Relaxed crystal structures

TaNbSb2 (I4/mmm), relaxed in r2SCAN+rVV10:
{"group": "I4/mmm", "cell": {"a": 3.5, "c": 29.602}, "sites": [["Ta", "4e", 0, 0, 0.1563], ["Nb", "4e", 0, 0, 0.3955], ["Sb", "4e", 0, 0, 0.055], ["Sb", "4e", 0, 0, 0.2949]]}

TaNbSb2 (P21/m), relaxed in r2SCAN+rVV10:
{"group": "P2_1/m", "cell": {"a": 6.644, "b": 3.703, "c": 6.873, "beta": 89.82}, "sites": [["Ta", "2e", 0.0069, 0.25, 0.1679], ["Nb", "2e", 0.5092, 0.25, 0.328], ["Sb", "2e", 0.1827, 0.25, 0.5744], ["Sb", "2e", 0.6822, 0.25, 0.9254]]}

TaNbSb2 (Imm2), relaxed in r2SCAN+rVV10:
{"group": "Imm2", "cell": {"a": 3.716, "b": 3.698, "c": 12.215}, "sites": [["Ta", "2a", 0, 0, 0], ["Nb", "2b", 0, 0.5, 0.2498], ["Sb", "2a", 0, 0, 0.4199], ["Sb", "2b", 0, 0.5, 0.6696]]}

TaNbSb2 (C2/m), relaxed in r2SCAN+rVV10:
{"group": "C2/m", "cell": {"a": 14.447, "b": 3.587, "c": 19.819, "beta": 82.86}, "sites": [["Ta", "4i", 0.2138, 0, 0.185], ["Ta", "4i", 0.3766, 0.5, 0.166], ["Ta", "4i", 0.0493, 0.5, 0.206], ["Nb", "4i", 0.2237, 0.5, 0.3008], ["Nb", "4i", 0.2036, 0.5, 0.0697], ["Nb", "4i", 0.1122, 0, 0.4497], ["Sb", "4i", 0.3707, 0, 0.2779], ["Sb", "4i", 0.0554, 0, 0.0945], ["Sb", "4i", 0.0721, 0, 0.312], ["Sb", "4i", 0.3567, 0, 0.059], ["Sb", "4i", 0.2686, 0.5, 0.4333], ["Sb", "4i", 0.954, 0.5, 0.438]]}

TaNbSb2 (C2/m), relaxed in r2SCAN+rVV10:
{"group": "C2/m", "cell": {"a": 14.563, "b": 3.617, "c": 21.056, "beta": 67.4}, "sites": [["Ta", "4i", 0.1434, 0, 0.186], ["Ta", "4i", 0.3136, 0.5, 0.1666], ["Ta", "4i", 0.9695, 0.5, 0.2073], ["Nb", "4i", 0.1095, 0.5, 0.301], ["Nb", "4i", 0.1773, 0.5, 0.0706], ["Nb", "4i", 0.9261, 0, 0.4551], ["Sb", "4i", 0.264, 0, 0.2797], ["Sb", "4i", 0.0203, 0, 0.0952], ["Sb", "4i", 0.9554, 0, 0.3121], ["Sb", "4i", 0.3336, 0, 0.0594], ["Sb", "4i", 0.0928, 0.5, 0.4346], ["Sb", "4i", 0.7817, 0.5, 0.4382]]}

TaNbSb2 (C2/m), relaxed in r2SCAN+rVV10:
{"group": "C2/m", "cell": {"a": 14.597, "b": 3.575, "c": 59.622, "beta": 82.3}, "sites": [["Ta", "4i", 0.2142, 0, 0.0616], ["Ta", "4i", 0.3774, 0.5, 0.0545], ["Ta", "4i", 0.0509, 0.5, 0.0687], ["Ta", "4i", 0.1419, 0.5, 0.1849], ["Ta", "4i", 0.3052, 0, 0.1778], ["Ta", "4i", 0.9788, 0, 0.1919], ["Ta", "4i", 0.0655, 0, 0.3067], ["Ta", "4i", 0.23, 0.5, 0.303], ["Ta", "4i", 0.8995, 0.5, 0.3157], ["Nb", "4i", 0.2233, 0.5, 0.1001], ["Nb", "4i", 0.2051, 0.5, 0.023], ["Nb", "4i", 0.1509, 0, 0.2236], ["Nb", "4i", 0.1328, 0, 0.1464], ["Nb", "4i", 0.0809, 0.5, 0.3414], ["Nb", "4i", 0.0581, 0.5, 0.2695], ["Nb", "4i", 0.9073, 0, 0.4031], ["Nb", "4i", 0.0975, 0, 0.424], ["Nb", "4i", 0.9046, 0.5, 0.4902], ["Sb", "4i", 0.3713, 0, 0.0916], ["Sb", "4i", 0.0571, 0, 0.0316], ["Sb", "4i", 0.0708, 0, 0.104], ["Sb", "4i", 0.3576, 0, 0.0192], ["Sb", "4i", 0.2988, 0.5, 0.2148], ["Sb", "4i", 0.9848, 0.5, 0.1548], ["Sb", "4i", 0.998, 0.5, 0.2271], ["Sb", "4i", 0.2854, 0.5, 0.1425], ["Sb", "4i", 0.2275, 0, 0.3417], ["Sb", "4i", 0.9084, 0, 0.2783], ["Sb", "4i", 0.9283, 0, 0.3512], ["Sb", "4i", 0.211, 0, 0.2664], ["Sb", "4i", 0.0626, 0.5, 0.389], ["Sb", "4i", 0.7689, 0.5, 0.3912], ["Sb", "4i", 0.9451, 0.5, 0.4396], ["Sb", "4i", 0.2373, 0.5, 0.4334], ["Sb", "4i", 0.0561, 0, 0.4739], ["Sb", "4i", 0.7674, 0, 0.4791]]}

TaNbSb2 (C2/m), relaxed in r2SCAN+rVV10:
{"group": "C2/m", "cell": {"a": 14.409, "b": 3.551, "c": 10.192, "beta": 97.18}, "sites": [["Ta", "2a", 0, 0, 0], ["Ta", "4i", 0.1556, 0.5, 0.9609], ["Nb", "4i", 0.0496, 0.5, 0.2298], ["Nb", "2c", 0, 0, 0.5], ["Sb", "4i", 0.1897, 0, 0.1802], ["Sb", "4i", 0.8998, 0, 0.2471], ["Sb", "4i", 0.1523, 0.5, 0.4796]]}

TaNbSb2 (C2/m), relaxed in r2SCAN+rVV10:
{"group": "C2/m", "cell": {"a": 14.581, "b": 3.587, "c": 59.019, "beta": 90.3}, "sites": [["Ta", "4i", 0.2494, 0, 0.0616], ["Ta", "4i", 0.4083, 0.5, 0.0545], ["Ta", "4i", 0.0902, 0.5, 0.0687], ["Ta", "4i", 0.2472, 0.5, 0.1849], ["Ta", "4i", 0.4064, 0, 0.1779], ["Ta", "4i", 0.0881, 0, 0.192], ["Ta", "4i", 0.2402, 0, 0.307], ["Ta", "4i", 0.4006, 0.5, 0.303], ["Ta", "4i", 0.2737, 0.5, 0.3419], ["Nb", "4i", 0.2803, 0.5, 0.1001], ["Nb", "4i", 0.2184, 0.5, 0.023], ["Nb", "4i", 0.278, 0, 0.2235], ["Nb", "4i", 0.2163, 0, 0.1464], ["Nb", "4i", 0.0786, 0.5, 0.3159], ["Nb", "4i", 0.2115, 0.5, 0.2696], ["Nb", "4i", 0.1444, 0, 0.4029], ["Nb", "4i", 0.9426, 0, 0.4243], ["Nb", "4i", 0.1005, 0.5, 0.4901], ["Sb", "4i", 0.4234, 0, 0.0916], ["Sb", "4i", 0.0754, 0, 0.0317], ["Sb", "4i", 0.13, 0, 0.104], ["Sb", "4i", 0.3687, 0, 0.0193], ["Sb", "4i", 0.421, 0.5, 0.2149], ["Sb", "4i", 0.0731, 0.5, 0.1549], ["Sb", "4i", 0.1271, 0.5, 0.2272], ["Sb", "4i", 0.3667, 0.5, 0.1426], ["Sb", "4i", 0.4199, 0, 0.3415], ["Sb", "4i", 0.0668, 0, 0.2786], ["Sb", "4i", 0.1275, 0, 0.3513], ["Sb", "4i", 0.3624, 0, 0.2664], ["Sb", "4i", 0.9997, 0.5, 0.39], ["Sb", "4i", 0.2905, 0.5, 0.39], ["Sb", "4i", 0.0881, 0.5, 0.4394], ["Sb", "4i", 0.7981, 0.5, 0.4333], ["Sb", "4i", 0.9567, 0, 0.474], ["Sb", "4i", 0.2436, 0, 0.4791]]}
